Relaxed structures from a DFT study of amorphous HfSi2; melt-quenched

They can include metastable forms, forms that only their symmetry keeps from distorting, and reference structures, such as a clean host or a free molecule. Many lattices were held, and may come from another functional. Learned potentials proposed many of the starting structures, and made any amorphous part.

A cell of the glass (47 Hf and 94 Si atoms), relaxed in PBEsol with its volume free:
141
Lattice="13.2268 0 0 0 13.2268 0 0 0 13.2268" pbc="T T T"
Si 10.246 11.836 0.046
Si 3.839 12.79 0.026
Si 5.926 0.835 0.143
Si 12.407 2.74 0.138
Si 12.269 10.538 0.099
Si 1.211 1.334 0.211
Si 8.047 12.95 0.408
Si 1.243 8.477 0.496
Hf 6.694 3.349 0.702
Si 0.192 5.202 0.887
Hf 2.666 6.171 0.866
Hf 5.692 6.52 0.946
Si 7.561 10.6 1.007
Hf 9.878 9.337 1.094
Si 8.26 7.315 1.161
Hf 12.264 13.143 1.285
Hf 3.664 1.828 1.37
Si 3.671 10.801 1.361
Hf 10.899 6.422 1.502
Si 5.628 9.346 1.514
Hf 10.195 2.913 1.682
Si 8.539 5.019 1.983
Si 12.212 8.765 1.983
Hf 1.077 10.567 2.071
Hf 5.829 12.373 2.088
Si 4.227 4.365 2.191
Si 1.736 13.188 2.222
Si 3.002 8.443 2.315
Si 8.005 1.218 2.481
Hf 0.482 2.507 2.597
Hf 9.212 12.062 2.742
Si 12.081 4.584 2.931
Si 5.787 1.98 3.041
Si 11.696 10.966 2.951
Si 6.257 5.144 3.14
Hf 0.645 7.118 3.068
Si 1.772 4.747 3.203
Si 6.225 7.965 3.344
Si 11.177 1.088 3.505
Si 8.658 9.415 3.481
Si 4.01 0.147 3.799
Si 2.95 2.451 3.789
Hf 3.905 6.472 3.874
Hf 4.424 10.282 3.928
Hf 8.581 6.796 4.023
Si 6.987 10.97 4.041
Si 0.071 0.248 4.135
Hf 7.947 3.404 4.1
Si 11.32 6.551 4.177
Si 1.953 9.158 4.347
Si 2.21 11.774 4.366
Si 10.636 3.3 4.456
Si 9.173 0.863 4.908
Si 0.015 10.496 4.974
Hf 6.505 0.293 5.071
Si 1.146 2.107 5.397
Si 2.873 4.344 5.403
Hf 13.096 4.688 5.436
Hf 11.192 12.148 5.387
Si 6.142 5.376 5.513
Si 1.748 7.015 5.524
Si 12.804 8.017 5.472
Si 5.298 8.266 5.612
Si 8.617 11.746 5.664
Si 8.78 8.91 5.865
Si 6.16 2.874 6.033
Si 8.777 5.083 6.099
Si 11.024 9.603 6.137
Hf 3.75 1.583 6.201
Hf 11.824 1.729 6.289
Si 4.455 12.013 6.375
Hf 0.953 12.665 6.513
Hf 6.569 10.394 6.747
Hf 10.73 6.954 6.805
Hf 3.037 9.541 6.786
Hf 3.885 6.405 6.877
Hf 8.721 2.514 6.987
Si 10.831 4.184 6.963
Hf 7.372 7.195 7.239
Si 4.48 3.942 7.521
Si 9.932 0.223 7.64
Si 7.426 0.106 7.659
Hf 1.623 3.669 7.716
Si 0.55 10.176 7.759
Si 12.041 12.221 7.901
Hf 0.722 7.396 7.998
Si 12.588 5.164 8.11
Hf 9.579 10.78 8.123
Si 3.103 12.966 8.058
Si 7.659 4.645 8.227
Si 5.165 8.428 8.178
Si 0.257 1.379 8.513
Si 11.724 9.088 8.492
Si 3.514 2.006 8.821
Hf 6.259 2.405 8.759
Si 11.111 2.229 8.923
Si 9.525 7.808 9.088
Si 7.059 11.486 9.149
Si 3.127 7.327 9.224
Hf 4.437 10.881 9.162
Hf 5.449 5.753 9.364
Si 2.087 9.51 9.507
Si 5.555 0.076 9.71
Hf 1.146 12.205 9.697
Si 8.739 2.843 9.824
Hf 10.494 4.875 9.831
Si 1.458 5.371 9.762
Hf 7.215 8.928 9.873
Si 13.039 3.504 9.955
Si 3.471 4.108 10.061
Si 7.969 6.168 10.073
Si 11.929 7.257 10.169
Si 11.741 11.931 10.258
Si 10.164 0.583 10.369
Si 2.024 1.409 10.662
Si 8.774 11.606 10.833
Si 3.524 12.747 10.907
Si 6.564 3.756 11.081
Hf 10.682 9.731 11.083
Si 0.132 10.05 11.087
Hf 12.689 1.107 11.241
Si 4.975 9.349 11.201
Hf 7.692 0.949 11.332
Hf 1.289 7.506 11.304
Hf 4.52 1.994 11.456
Si 3.727 6.215 11.49
Si 12.643 5.34 11.608
Si 6.095 7.219 11.621
Hf 9.51 7.218 11.887
Hf 6.173 11.629 11.893
Hf 2.676 10.467 12.068
Hf 1.574 3.717 12.21
Si 8.177 9.593 12.213
Si 8.94 3.022 12.451
Si 0.757 12.26 12.543
Si 10.524 4.746 12.68
Si 7.688 5.463 12.655
Si 12.071 7.831 12.72
Si 10.439 1.084 12.799
Si 4.228 4.196 13.036
Si 3.944 8.331 13.101

A cell of the glass (47 Hf and 94 Si atoms), relaxed in PBEsol with its volume free:
141
Lattice="13.2372 0 0 0 13.2372 0 0 0 13.2372" pbc="T T T"
Si 8.6 1.413 0.209
Si 0.26 3.082 0.201
Si 6.657 7.083 0.18
Hf 12.995 12.211 0.199
Hf 10.601 3.097 0.507
Hf 9.075 5.838 0.512
Si 3.527 2.208 0.746
Si 7.689 3.576 0.659
Si 2.824 8.856 0.665
Si 8.717 11.595 0.773
Si 1.404 6.836 0.948
Hf 13.174 9.004 0.926
Si 4.999 4.246 1.027
Hf 8.625 8.873 1.337
Si 12.293 1.332 1.435
Hf 2.277 4.418 1.573
Si 11.04 7.538 1.644
Si 10.911 10.87 1.629
Si 4.194 10.846 1.711
Si 7.305 0.639 2.117
Hf 5.08 8.31 2.057
Hf 4.719 0.229 2.153
Hf 9.973 0.212 2.238
Si 11.182 5.145 2.156
Hf 1.576 1.274 2.259
Si 7.044 6.372 2.435
Si 0.473 11.148 2.5
Hf 6.812 11.11 2.538
Si 6.279 2.824 2.702
Si 9.042 4.117 2.795
Si 2.902 6.677 2.807
Si 0.084 3.558 3.04
Si 2.601 12.015 3.056
Hf 0.057 6.331 3.222
Si 10.993 2.629 3.285
Si 3.742 2.67 3.407
Hf 2.103 9.211 3.402
Si 11.947 12.291 3.585
Hf 4.887 5.099 3.679
Hf 9.484 6.737 3.742
Si 7.237 8.548 3.728
Hf 11.814 9.439 3.71
Si 9.137 10.074 3.815
Si 8.531 1.769 3.983
Si 5.003 9.991 4.191
Si 6.025 13.085 4.525
Si 1.632 2.48 4.62
Si 4.285 7.678 4.626
Si 8.972 12.571 4.769
Si 0.433 0.388 4.879
Si 7.241 5.725 4.902
Si 11.467 5.361 4.982
Hf 3.271 0.486 5.06
Si 2.563 6.062 5.18
Si 0.344 8.065 5.2
Si 3.032 10.99 5.223
Si 0.733 4.45 5.29
Hf 11.044 0.991 5.467
Si 10.239 8.575 5.537
Si 6.254 3.534 5.601
Hf 9.205 3.898 5.599
Si 0.741 10.457 5.676
Si 11.192 11.405 5.712
Hf 7.201 10.87 5.774
Hf 3.502 3.686 6.165
Hf 7.811 7.987 6.325
Hf 7.621 1.157 6.416
Si 5.263 8.964 6.427
Si 4.903 12.033 6.401
Si 11.716 3.539 6.624
Si 5.028 1.552 6.723
Si 10.308 6.498 6.708
Hf 2.555 8.497 6.678
Si 1.614 12.578 6.749
Hf 5.321 6.259 6.869
Hf 0.71 1.983 7.124
Hf 13.108 6.195 7.062
Hf 12.185 9.269 7.146
Si 9.369 9.847 7.372
Si 7.998 5.746 7.591
Si 2.73 6.073 7.631
Si 9.815 2.125 7.693
Hf 9.557 12.429 7.774
Si 7.796 3.402 8.017
Si 6.66 12.115 8.136
Si 3.998 10.354 8.189
Si 11.761 0.785 8.275
Si 6.681 9.619 8.299
Si 1.368 4.306 8.403
Si 3.061 2.584 8.514
Si 12.036 11.606 8.464
Hf 1.297 10.652 8.629
Hf 3.801 13.107 8.572
Hf 10.279 4.753 8.846
Si 8.884 7.87 8.831
Si 0.804 0.048 8.917
Si 11.352 7.289 8.884
Si 0.715 7.994 8.964
Si 7.962 0.981 9.131
Si 12.411 3.215 9.072
Si 6.113 5.111 9.15
Hf 5.592 2.524 9.22
Si 3.291 7.854 9.3
Si 5.752 7.564 9.446
Hf 10.699 9.684 9.883
Si 8.279 10.751 9.912
Hf 3.511 5.12 10.014
Hf 13.124 5.663 10.174
Si 8.207 5.835 10.206
Si 6.017 0.118 10.376
Hf 10.356 1.843 10.427
Hf 1.359 2.527 10.602
Hf 5.642 10.756 10.571
Si 3.075 9.963 10.777
Si 12.796 11.382 10.751
Si 3.89 0.997 11.044
Si 7.671 2.5 11.041
Si 12.711 0.554 11.13
Hf 1.993 12.417 11.107
Hf 7.849 8.194 11.306
Si 10.38 6.66 11.385
Si 12.008 3.685 11.499
Si 9.312 4.159 11.519
Hf 8.357 12.893 11.511
Hf 1.717 7.64 11.584
Si 12.34 8.109 11.582
Si 3.937 3.236 11.75
Hf 6.293 4.8 11.843
Hf 4.659 8.011 11.858
Si 1.595 4.855 12.115
Si 9.216 10.25 12.162
Si 11.552 10.249 12.411
Si 1.447 10.296 12.511
Si 10.82 0.402 12.656
Si 3.707 5.777 12.826
Si 4.03 12.453 12.817
Si 1.465 1.019 12.871
Hf 5.912 1.678 12.89
Hf 12.418 5.839 13.186
Si 6.325 9.661 13.204
Si 6.361 12.172 13.186

A cell of the glass (47 Hf and 94 Si atoms), relaxed in PBEsol with its volume free:
141
Lattice="13.2489 0 0 0 13.2489 0 0 0 13.2489" pbc="T T T"
Si 8.623 1.371 0.242
Si 0.294 3.048 0.214
Si 6.662 7.051 0.211
Hf 13.049 12.184 0.202
Hf 10.615 3.081 0.521
Hf 9.102 5.83 0.526
Si 2.87 8.822 0.621
Si 3.536 2.224 0.729
Si 7.712 3.558 0.665
Si 8.715 11.598 0.769
Si 1.443 6.825 0.909
Hf 13.214 8.975 0.932
Si 5.008 4.257 1.038
Si 12.279 1.281 1.427
Hf 8.626 8.858 1.364
Hf 2.288 4.42 1.572
Si 10.92 10.839 1.567
Si 11.055 7.537 1.686
Si 4.149 10.854 1.7
Si 7.287 0.601 2.12
Hf 5.086 8.316 2.065
Hf 4.689 0.236 2.152
Hf 1.567 1.306 2.234
Si 11.187 5.145 2.185
Hf 9.948 0.148 2.324
Si 7.052 6.44 2.502
Si 0.428 11.112 2.526
Hf 6.767 11.088 2.473
Si 6.263 2.797 2.704
Si 9.039 4.107 2.807
Si 2.913 6.687 2.801
Si 0.087 3.569 3.05
Si 2.55 12.041 3.03
Hf 0.073 6.337 3.219
Si 10.998 2.615 3.279
Si 3.72 2.687 3.414
Hf 2.084 9.208 3.393
Si 9.243 10.724 3.622
Si 12.007 12.356 3.626
Hf 4.899 5.116 3.696
Hf 11.738 9.448 3.714
Hf 9.466 6.741 3.795
Si 7.394 8.691 3.785
Si 8.497 1.762 3.995
Si 5.011 10.026 4.162
Si 6.006 13.093 4.533
Si 1.603 2.462 4.635
Si 4.283 7.739 4.616
Si 0.464 0.343 4.923
Si 11.437 5.385 4.984
Si 7.22 5.764 4.972
Si 9.105 12.697 5.021
Hf 3.269 0.478 5.059
Si 2.651 6.048 5.175
Si 0.288 8.087 5.183
Si 3.003 10.989 5.175
Si 0.795 4.491 5.272
Si 9.867 8.942 5.378
Hf 11.139 1.072 5.527
Si 6.234 3.552 5.604
Hf 9.181 3.891 5.624
Si 0.701 10.471 5.705
Hf 7.247 10.921 5.745
Si 11.294 11.499 5.776
Hf 3.491 3.671 6.159
Hf 7.63 1.213 6.447
Si 5.206 9.07 6.417
Si 4.86 11.985 6.376
Hf 7.686 8.018 6.466
Si 11.717 3.605 6.645
Si 10.311 6.72 6.618
Si 5.033 1.548 6.735
Hf 2.517 8.493 6.661
Si 1.643 12.56 6.778
Hf 5.212 6.33 6.925
Hf 13.068 6.187 7.024
Hf 0.685 1.961 7.14
Hf 12.061 9.257 7.091
Si 7.945 5.687 7.521
Si 9.27 9.867 7.541
Si 2.622 6.047 7.63
Si 9.837 2.161 7.733
Hf 9.569 12.469 7.84
Si 7.811 3.402 8.145
Si 6.583 12.316 8.059
Si 6.701 9.899 8.217
Si 3.946 10.362 8.205
Si 11.77 0.776 8.316
Si 1.305 4.264 8.398
Si 3.045 2.554 8.498
Si 12.022 11.582 8.462
Hf 1.259 10.62 8.634
Hf 3.812 13.102 8.565
Hf 10.256 4.807 8.813
Si 0.799 0.017 8.931
Si 11.388 7.291 8.857
Si 8.96 7.701 8.905
Si 0.8 7.938 8.904
Si 12.374 3.222 9.092
Si 7.975 0.984 9.166
Si 6.057 5.149 9.168
Si 3.485 7.748 9.202
Hf 5.58 2.5 9.285
Si 6.036 7.79 9.292
Hf 10.753 9.649 9.924
Hf 3.46 5.03 9.988
Si 8.309 10.667 9.99
Hf 13.111 5.663 10.175
Si 8.168 5.76 10.233
Si 6.048 0.072 10.4
Hf 10.383 1.84 10.468
Hf 1.355 2.495 10.604
Hf 5.67 10.706 10.567
Si 3.093 9.914 10.75
Si 12.812 11.376 10.758
Si 3.922 0.94 11.043
Si 7.704 2.494 11.083
Hf 2.014 12.381 11.105
Si 12.735 0.523 11.151
Si 10.434 6.625 11.391
Hf 7.933 8.131 11.384
Si 9.373 4.155 11.527
Hf 1.784 7.604 11.523
Hf 8.406 12.868 11.506
Si 12.087 3.646 11.553
Si 12.405 8.081 11.612
Si 3.956 3.179 11.745
Hf 4.733 7.947 11.775
Hf 6.289 4.771 11.872
Si 1.585 4.822 12.116
Si 9.274 10.221 12.206
Si 11.607 10.215 12.424
Si 1.459 10.255 12.494
Si 10.854 0.374 12.692
Si 3.713 5.74 12.784
Si 4.036 12.45 12.835
Si 1.499 0.979 12.864
Hf 5.938 1.643 12.913
Si 6.373 12.139 13.14
Hf 12.44 5.83 13.222
Si 6.333 9.62 13.204

A cell of the glass (47 Hf and 94 Si atoms), relaxed in PBEsol with its volume free:
141
Lattice="13.2283 0 0 0 13.2283 0 0 0 13.2283" pbc="T T T"
Hf 10.153 4.17 0.141
Hf 12.866 5.588 0.08
Si 3.897 7.525 0.187
Si 5.958 9.042 0.207
Si 0.926 0.878 0.322
Hf 7.961 6.999 0.347
Si 10.971 10.137 0.324
Hf 3.641 0.625 0.432
Si 7.862 12.265 0.562
Si 7.657 4.337 1.013
Si 8.742 9.833 1.103
Hf 8.438 1.701 1.238
Si 12.423 2.972 1.18
Hf 5.263 5.434 1.192
Si 4.542 2.908 1.376
Hf 1.813 3.159 1.533
Si 1.067 9.702 1.529
Hf 3.74 10.007 1.452
Si 12.601 11.307 1.677
Si 12.91 7.681 1.787
Si 6.031 11.226 1.782
Si 10.405 13.062 1.78
Si 5.985 1.103 1.92
Hf 2.195 6.369 1.98
Si 11.037 5.891 2.183
Si 2.237 12.352 2.214
Si 10.762 2.1 2.63
Si 9.253 7.629 2.635
Si 0.052 4.922 2.689
Hf 6.696 8.704 2.731
Hf 13.065 0.507 2.776
Si 9.306 4.084 2.799
Si 4.248 7.721 2.759
Si 3.791 4.249 3.116
Si 7.322 6.041 3.142
Si 10.699 10.117 3.072
Hf 8.37 11.696 3.137
Hf 6.638 3.371 3.42
Hf 3.902 1.285 3.547
Si 2.129 8.901 3.51
Si 4.039 11.568 3.626
Si 6.04 12.862 3.849
Si 8.622 1.269 4.003
Si 13.143 2.934 3.971
Si 0.584 7.098 3.999
Si 10.947 12.566 4.087
Hf 13.163 10.571 4.15
Hf 11.258 7.815 4.373
Si 8.705 9.22 4.443
Hf 11.458 4.804 4.713
Hf 4.964 6.068 4.662
Si 1.619 1.618 4.824
Hf 1.853 4.714 4.848
Si 9.085 6.262 5.003
Hf 4.229 9.22 5.072
Si 9.015 3.82 5.18
Hf 11.119 1.817 5.339
Si 2.323 11.227 5.336
Si 13.168 13.034 5.338
Si 4.307 3.458 5.435
Si 6.642 8.243 5.406
Si 6.215 10.985 5.431
Si 5.829 1.514 5.481
Si 2.473 7.225 5.719
Si 8.349 12.631 5.684
Hf 10.476 10.651 5.913
Si 3.641 0.147 5.984
Si 6.645 4.191 6.032
Si 13.144 6.193 6.317
Si 13.007 8.707 6.34
Hf 8.226 1.87 6.76
Si 0.08 11.083 6.797
Hf 0.046 3.435 6.895
Hf 8.844 8.122 6.907
Si 10.636 5.993 7.043
Si 6.555 6.458 6.952
Si 4.06 11.2 7.007
Si 1.731 1.061 7.139
Si 10.365 13.169 7.106
Si 2.698 3.459 7.226
Si 4.259 7.369 7.222
Si 8.086 10.855 7.241
Si 10.473 3.468 7.431
Si 12.529 0.926 7.65
Hf 2.179 9.37 7.599
Hf 6.062 12.9 7.585
Si 11.205 8.874 7.9
Hf 5.979 9.418 7.864
Hf 5.32 2.807 7.974
Hf 8.21 4.936 8.22
Hf 1.923 5.906 8.263
Si 11.524 11.305 8.407
Si 3.643 0.504 8.73
Si 12.595 5.636 8.723
Si 8.647 12.89 8.747
Hf 1.158 12.3 8.906
Si 12.085 2.791 9.222
Si 7.648 7.471 9.178
Si 7.306 1.688 9.425
Si 3.549 4.107 9.415
Hf 5.235 6.134 9.45
Hf 10.35 6.888 9.535
Si 3.912 8.527 9.487
Hf 9.137 10.006 9.527
Hf 1.59 2.325 9.554
Hf 4.079 11.23 9.631
Si 0.748 7.866 9.73
Si 6.72 11.396 9.88
Hf 11.211 0.221 9.955
Hf 9.583 3.077 10.212
Si 6.761 3.946 10.259
Si 11.838 9.05 10.316
Si 1.758 9.963 10.28
Si 0.872 4.809 10.716
Si 2.817 6.705 10.727
Hf 4.677 2.042 10.812
Hf 6.184 8.913 10.857
Si 12.881 11.205 10.888
Si 11.483 4.931 10.959
Si 3.016 0.009 11.076
Si 0.508 0.362 11.093
Si 8.592 5.351 11.287
Si 8.73 8.092 11.329
Hf 8.354 13.183 11.348
Si 10.373 11.196 11.46
Si 4.335 4.685 11.737
Hf 12.724 2.683 11.821
Si 3.73 9.649 11.89
Si 5.807 6.588 12.078
Si 7.952 10.543 12.05
Si 2.344 2.597 12.161
Hf 5.402 11.705 12.342
Si 10.259 1.618 12.361
Si 10.431 6.685 12.402
Hf 1.497 8.143 12.522
Si 6.22 3.389 12.601
Si 12.09 8.282 12.641
Hf 1.801 11.454 12.628
Si 6.296 0.998 12.786
Si 2.285 5.201 12.812
Hf 11.929 12.754 12.875
